Relaxed crystal structures

Al11O15N (P1), relaxed in HSE06:
{"group": "P1", "cell": {"a": 5.575, "b": 5.637, "c": 7.863, "alpha": 89.83, "beta": 88.87, "gamma": 89.77}, "sites": [["Al", "1a", 0, 0, 0], ["Al", "1a", 0.0008, 0.4877, 0.0003], ["Al", "1a", 0.0136, 0.2456, 0.6175], ["Al", "1a", 0.0311, 0.7395, 0.3556], ["Al", "1a", 0.2663, 0.2422, 0.2387], ["Al", "1a", 0.2716, 0.7498, 0.7375], ["Al", "1a", 0.4998, 0.7452, 0.1198], ["Al", "1a", 0.5195, 0.2361, 0.8569], ["Al", "1a", 0.5335, 0.0021, 0.4849], ["Al", "1a", 0.5319, 0.4886, 0.475], ["Al", "1a", 0.7592, 0.7499, 0.7384], ["O", "1a", 0.0159, 0.9745, 0.7458], ["O", "1a", 0.0166, 0.516, 0.7465], ["O", "1a", 0.0348, 0.487, 0.2279], ["O", "1a", 0.0365, 0.995, 0.2282], ["O", "1a", 0.2415, 0.7406, 0.9783], ["O", "1a", 0.2484, 0.2437, 0.9929], ["O", "1a", 0.2801, 0.2467, 0.4825], ["O", "1a", 0.2825, 0.7342, 0.4973], ["O", "1a", 0.496, 0.4892, 0.2458], ["O", "1a", 0.4966, 0.9959, 0.2515], ["O", "1a", 0.5156, 0.5081, 0.7301], ["O", "1a", 0.752, 0.2491, 0.4998], ["O", "1a", 0.7617, 0.7384, 0.4899], ["O", "1a", 0.7747, 0.7426, 0.9858], ["O", "1a", 0.7879, 0.2459, 0.9717], ["N", "1a", 0.5144, 0.9735, 0.7273]]}

ZnAlON (Pmc21), relaxed in HSE06:
{"group": "Pmc2_1", "cell": {"a": 3.15, "b": 5.528, "c": 5.082}, "sites": [["Zn", "2a", 0, 0.1511, 0], ["Al", "2b", 0.5, 0.3355, 0.4877], ["O", "2b", 0.5, 0.3615, 0.8462], ["N", "2a", 0, 0.1902, 0.3864]]}

Ca3Al3N5 (P-1), relaxed in HSE06:
{"group": "P-1", "cell": {"a": 5.626, "b": 6.901, "c": 8.282, "alpha": 108.28, "beta": 104.46, "gamma": 95.86}, "sites": [["Ca", "2i", 0.1628, 0.142, 0.2011], ["Ca", "2i", 0.1657, 0.3622, 0.8828], ["Ca", "2i", 0.3121, 0.9234, 0.6071], ["Al", "2i", 0.206, 0.4532, 0.5707], ["Al", "2i", 0.3749, 0.623, 0.2899], ["Al", "2i", 0.4065, 0.8144, 0.9696], ["N", "2i", 0.1128, 0.5633, 0.386], ["N", "2i", 0.2476, 0.7234, 0.1099], ["N", "2i", 0.2629, 0.0222, 0.8981], ["N", "2i", 0.3368, 0.2094, 0.5172], ["N", "2i", 0.4641, 0.6041, 0.7846]]}

Al6C3N2 (R-3m), relaxed in HSE06:
{"group": "R-3m", "cell": {"a": 3.252, "c": 40.223}, "sites": [["Al", "6c", 0, 0, 0.0873], ["Al", "6c", 0, 0, 0.1894], ["Al", "6c", 0, 0, 0.3086], ["C", "3a", 0, 0, 0], ["C", "6c", 0, 0, 0.1349], ["N", "6c", 0, 0, 0.2637]]}

Al6C3N2 (R-3m), relaxed in HSE06:
{"group": "R-3m", "cell": {"a": 3.318, "c": 37.333}, "sites": [["Al", "6c", 0, 0, 0.086], ["Al", "6c", 0, 0, 0.1947], ["Al", "6c", 0, 0, 0.3067], ["C", "3a", 0, 0, 0], ["N", "6c", 0, 0, 0.1396], ["C", "6c", 0, 0, 0.2554]]}

ZnAlON (Pca21), relaxed in HSE06:
{"group": "Pca2_1", "cell": {"a": 5.485, "b": 6.323, "c": 5.096}, "sites": [["Al", "4a", 0.0862, 0.1169, 0], ["Zn", "4a", 0.076, 0.6401, 0.0003], ["N", "4a", 0.0969, 0.1096, 0.3673], ["O", "4a", 0.066, 0.6393, 0.4025]]}

AlSiCN (Pca21), relaxed in HSE06:
{"group": "Pca2_1", "cell": {"a": 5.353, "b": 6.156, "c": 5.026}, "sites": [["Al", "4a", 0.0857, 0.128, 0], ["Si", "4a", 0.0818, 0.6218, -0.0125], ["N", "4a", 0.074, 0.1312, 0.3832], ["C", "4a", 0.0934, 0.6179, 0.3584]]}
